Relaxed surfaces of Mg5AgGa2 (I4/mcm)

Miller indices refer to the conventional cell with roughly a = 10.5 Å, c = 5.7 Å. A slab's termination, or an adsorbate's site, needn't be the most stable one. Unless it was free, the lattice is the bulk crystal's, which may come from another functional.

A (101) slab (4 Ag, 8 Ga and 20 Mg atoms), relaxed in RPBE:
32
Lattice="8.2216 0 0 0.9812 8.1628 0 0 0 23.7007" pbc="T T F"
Mg 1.872 4.884 7.501
Mg 7.16 6.317 7.894
Ga 6.322 0.992 8.045
Ag 2.399 2.201 7.996
Mg 4.975 3.472 7.979
Mg 1.762 7.858 8.341
Ga 4.139 6.155 8.526
Mg 7.991 3.074 8.94
Mg 4.023 0.438 9.704
Ga 0.67 5.5 10.3
Mg 2.973 3.779 10.44
Mg 6.03 5.437 10.535
Ag 1.423 1.308 10.573
Mg 6.974 0.062 10.867
Ga 5.578 2.562 10.936
Mg 3.028 6.731 11.449
Mg 8.137 3.172 12.252
Mg 3.21 1.679 12.833
Ga 5.587 7.341 12.765
Ag 0.54 0.433 13.128
Mg 5.135 4.466 13.166
Mg 8.192 6.124 13.261
Ga 2.274 4.403 13.401
Mg 6.161 1.302 13.997
Mg 3.175 6.829 14.76
Ga 7.026 3.749 15.175
Mg 1.181 2.045 15.36
Ga 3.862 0.748 15.656
Mg 6.19 6.432 15.722
Ag 8.766 7.703 15.705
Mg 4.005 3.587 15.807
Mg 1.071 5.019 16.199

A (101) slab with Cl added as an adsorbate (4 Ag, 1 Cl, 8 Ga and 20 Mg atoms), relaxed in RPBE with the first 16 atoms held:
33
Lattice="8.2216 0 0 0.9812 8.1628 0 0 0 23.7007" pbc="T T F"
Mg 1.872 4.884 6.251
Mg 7.16 6.317 6.644
Ag 2.399 2.201 6.746
Mg 4.975 3.472 6.729
Ga 6.322 0.992 6.795
Mg 1.762 7.858 7.091
Ga 4.139 6.155 7.276
Mg 7.991 3.074 7.69
Mg 4.023 0.438 8.454
Ga 0.67 5.5 9.05
Mg 2.973 3.779 9.19
Ag 1.423 1.308 9.323
Mg 6.03 5.437 9.285
Mg 6.974 0.062 9.617
Ga 5.578 2.562 9.686
Mg 3.028 6.731 10.199
Mg 8.174 3.184 10.996
Ga 5.63 7.384 11.498
Mg 3.23 1.683 11.56
Ag 0.542 0.418 11.825
Mg 5.181 4.467 11.97
Mg 8.251 6.106 12.012
Ga 2.311 4.329 12.336
Mg 6.198 1.335 12.718
Mg 3.201 6.853 13.417
Ga 7.116 3.744 13.94
Mg 1.181 2.008 14.026
Ga 3.917 0.7 14.354
Ag 8.781 7.713 14.413
Mg 6.24 6.413 14.47
Mg 4.154 3.513 14.665
Mg 1.074 5.058 15.08
Cl 2.791 4.211 16.613

A (001) slab with Cl added as an adsorbate (8 Ag, 1 Cl, 16 Ga and 40 Mg atoms), relaxed in RPBE with the first 34 atoms held:
65
Lattice="10.9112 0 0 0 10.9112 0 0 0 25.7609" pbc="T T F"
Mg 0 5.456 5.907
Ag 0 0 5.973
Mg 0.808 2.449 7.357
Ga 9.115 3.627 7.365
Ga 1.797 7.284 7.365
Mg 10.103 8.462 7.357
Mg 8.497 0.806 7.492
Mg 3.046 4.71 7.496
Mg 7.865 6.201 7.496
Mg 2.415 10.106 7.492
Mg 6.319 3.066 7.644
Mg 4.592 7.845 7.644
Ga 3.567 1.957 7.711
Ga 7.344 8.954 7.711
Mg 5.456 0 8.465
Ag 0 0 8.776
Mg 0 5.456 8.81
Ag 5.456 5.456 8.794
Mg 2.41 0.85 10.249
Mg 10.057 2.421 10.154
Ga 1.804 3.659 10.232
Ga 9.108 7.252 10.232
Mg 0.854 8.49 10.154
Mg 8.501 10.061 10.249
Ga 7.258 1.792 10.306
Mg 4.615 3.068 10.333
Mg 7.852 4.601 10.258
Mg 3.059 6.311 10.258
Mg 6.296 7.843 10.333
Ga 3.653 9.12 10.306
Mg 5.456 0 11.527
Ag 0 0 11.589
Mg 0 5.456 11.734
Ag 5.456 5.456 11.672
Mg 0.86 2.394 12.901
Ga 1.799 7.237 12.939
Mg 10.071 8.519 12.903
Mg 8.532 0.852 12.964
Ga 3.657 1.798 13.045
Ga 9.122 3.675 12.986
Mg 3.053 4.618 12.961
Mg 7.856 6.311 12.997
Ga 7.251 9.133 13.014
Mg 2.413 10.036 12.95
Mg 6.3 3.019 13.065
Mg 4.61 7.851 13.102
Ag 0.03 10.901 14.441
Mg 5.47 0.028 14.454
Ag 5.466 5.359 14.511
Mg 0.096 5.411 14.782
Ga 2.076 3.465 15.479
Ga 9.093 7.371 15.523
Ga 7.43 1.839 15.599
Mg 10.207 2.395 15.641
Mg 0.892 8.507 15.591
Mg 2.433 0.716 15.691
Mg 8.572 10.134 15.74
Mg 7.948 4.656 15.76
Mg 3.08 6.257 15.753
Mg 6.337 7.936 15.798
Ga 3.698 9.066 15.795
Mg 4.79 2.954 16.251
Ag 5.554 5.633 17.281
Mg 5.679 10.808 17.333
Cl 4.854 1.775 18.574

A (001) slab with Cl added as an adsorbate (8 Ag, 1 Cl, 16 Ga and 40 Mg atoms), relaxed in RPBE with the first 34 atoms held:
65
Lattice="10.9112 0 0 0 10.9112 0 0 0 25.7609" pbc="T T F"
Mg 0 5.456 5.907
Ag 0 0 5.973
Mg 0.808 2.449 7.357
Ga 9.115 3.627 7.365
Ga 1.797 7.284 7.365
Mg 10.103 8.462 7.357
Mg 8.497 0.806 7.492
Mg 3.046 4.71 7.496
Mg 7.865 6.201 7.496
Mg 2.415 10.106 7.492
Mg 6.319 3.066 7.644
Mg 4.592 7.845 7.644
Ga 3.567 1.957 7.711
Ga 7.344 8.954 7.711
Mg 5.456 0 8.465
Ag 0 0 8.776
Mg 0 5.456 8.81
Ag 5.456 5.456 8.794
Mg 2.41 0.85 10.249
Mg 10.057 2.421 10.154
Ga 1.804 3.659 10.232
Ga 9.108 7.252 10.232
Mg 0.854 8.49 10.154
Mg 8.501 10.061 10.249
Ga 7.258 1.792 10.306
Mg 4.615 3.068 10.333
Mg 7.852 4.601 10.258
Mg 3.059 6.311 10.258
Mg 6.296 7.843 10.333
Ga 3.653 9.12 10.306
Mg 5.456 0 11.527
Ag 0 0 11.589
Mg 0 5.456 11.734
Ag 5.456 5.456 11.672
Mg 0.848 2.383 12.91
Mg 10.064 8.529 12.911
Mg 8.519 0.865 12.976
Ga 3.665 1.775 13.015
Mg 6.32 3.031 13.044
Ga 9.126 3.68 12.973
Mg 3.045 4.594 12.978
Mg 7.866 6.317 12.978
Ga 1.786 7.231 12.972
Mg 4.592 7.88 13.045
Ga 7.246 9.136 13.014
Mg 2.393 10.046 12.975
Ag 0.001 0 14.455
Mg 5.456 0.001 14.517
Ag 5.456 5.454 14.459
Mg 0.001 5.455 14.778
Ga 1.907 3.503 15.527
Ga 9.006 7.407 15.527
Mg 10.097 2.392 15.635
Mg 0.815 8.518 15.635
Mg 2.404 0.749 15.727
Ga 7.307 1.854 15.704
Mg 7.89 4.66 15.734
Mg 3.023 6.251 15.734
Ga 3.606 9.057 15.704
Mg 8.51 10.16 15.728
Mg 4.665 2.995 15.809
Mg 6.249 7.914 15.807
Ag 5.456 5.455 17.233
Mg 5.454 -0.001 17.46
Cl 5.468 10.905 19.704

A (001) slab with Cl added as an adsorbate (8 Ag, 1 Cl, 16 Ga and 40 Mg atoms), relaxed in RPBE with the first 34 atoms held:
65
Lattice="10.9112 0 0 0 10.9112 0 0 0 25.7609" pbc="T T F"
Mg 0 5.456 5.907
Ag 0 0 5.973
Mg 0.808 2.449 7.357
Ga 9.115 3.627 7.365
Ga 1.797 7.284 7.365
Mg 10.103 8.462 7.357
Mg 8.497 0.806 7.492
Mg 3.046 4.71 7.496
Mg 7.865 6.201 7.496
Mg 2.415 10.106 7.492
Mg 6.319 3.066 7.644
Mg 4.592 7.845 7.644
Ga 3.567 1.957 7.711
Ga 7.344 8.954 7.711
Mg 5.456 0 8.465
Ag 0 0 8.776
Mg 0 5.456 8.81
Ag 5.456 5.456 8.794
Mg 2.41 0.85 10.249
Mg 10.057 2.421 10.154
Ga 1.804 3.659 10.232
Ga 9.108 7.252 10.232
Mg 0.854 8.49 10.154
Mg 8.501 10.061 10.249
Ga 7.258 1.792 10.306
Mg 4.615 3.068 10.333
Mg 7.852 4.601 10.258
Mg 3.059 6.311 10.258
Mg 6.296 7.843 10.333
Ga 3.653 9.12 10.306
Mg 5.456 0 11.527
Ag 0 0 11.589
Mg 0 5.456 11.734
Ag 5.456 5.456 11.672
Mg 0.82 2.381 12.885
Ga 9.113 3.669 12.94
Mg 10.063 8.54 12.916
Mg 8.532 0.844 13.021
Mg 6.322 3.013 13.042
Mg 3.032 4.587 12.964
Mg 7.875 6.309 12.97
Ga 1.793 7.239 12.965
Mg 4.609 7.863 13.022
Ga 7.244 9.128 13.04
Mg 2.403 10.068 13.005
Ga 3.628 1.786 13.087
Ag 5.457 5.445 14.453
Ag 0.072 10.902 14.516
Mg 5.427 10.896 14.466
Mg 0.021 5.368 14.776
Ga 1.92 3.334 15.457
Ga 9.019 7.35 15.513
Mg 10.048 2.357 15.622
Mg 0.808 8.434 15.616
Ga 3.605 8.927 15.586
Mg 7.879 4.611 15.715
Mg 3.009 6.134 15.746
Ga 7.257 1.784 15.799
Mg 4.667 2.992 15.791
Mg 8.53 10.122 15.76
Mg 6.266 7.889 15.852
Mg 2.385 0.612 16.133
Ag 5.473 5.434 17.235
Mg 5.395 10.748 17.354
Cl 3.392 0.526 18.52

A (001) slab (8 Ag, 16 Ga and 40 Mg atoms), relaxed in RPBE with the first 34 atoms held:
64
Lattice="10.9112 0 0 0 10.9112 0 0 0 25.7609" pbc="T T F"
Mg 0 5.456 5.907
Ag 0 0 5.973
Mg 0.808 2.449 7.357
Ga 9.115 3.627 7.365
Ga 1.797 7.284 7.365
Mg 10.103 8.462 7.357
Mg 8.497 0.806 7.492
Mg 3.046 4.71 7.496
Mg 7.865 6.201 7.496
Mg 2.415 10.106 7.492
Mg 6.319 3.066 7.644
Mg 4.592 7.845 7.644
Ga 3.567 1.957 7.711
Ga 7.344 8.954 7.711
Mg 5.456 0 8.465
Ag 0 0 8.776
Mg 0 5.456 8.81
Ag 5.456 5.456 8.794
Mg 2.41 0.85 10.249
Mg 10.057 2.421 10.154
Ga 1.804 3.659 10.232
Ga 9.108 7.252 10.232
Mg 0.854 8.49 10.154
Mg 8.501 10.061 10.249
Ga 7.258 1.792 10.306
Mg 4.615 3.068 10.333
Mg 7.852 4.601 10.258
Mg 3.059 6.311 10.258
Mg 6.296 7.843 10.333
Ga 3.653 9.12 10.306
Mg 5.456 0 11.527
Ag 0 0 11.589
Mg 0 5.456 11.734
Ag 5.456 5.456 11.672
Mg 0.844 2.384 12.91
Ga 1.797 7.238 12.948
Mg 10.065 8.53 12.915
Mg 8.526 0.854 12.994
Ga 3.655 1.776 13.043
Ga 9.116 3.667 12.953
Mg 3.051 4.596 12.988
Mg 7.863 6.312 12.992
Ga 7.255 9.128 13.01
Mg 2.401 10.046 12.99
Mg 6.314 3.028 13.078
Mg 4.602 7.871 13.08
Mg 5.47 10.9 14.446
Ag 5.458 5.445 14.477
Ag 0.02 10.907 14.461
Mg 0.011 5.443 14.785
Ga 1.913 3.481 15.527
Ga 9.025 7.401 15.527
Mg 10.077 2.383 15.618
Mg 0.855 8.505 15.607
Mg 7.893 4.646 15.739
Mg 2.419 0.724 15.789
Ga 7.284 1.825 15.83
Mg 3.041 6.244 15.753
Ga 3.647 9.065 15.84
Mg 8.519 10.156 15.758
Mg 4.669 2.987 15.894
Mg 6.274 7.909 15.879
Ag 5.482 5.452 17.268
Mg 5.452 10.906 17.341
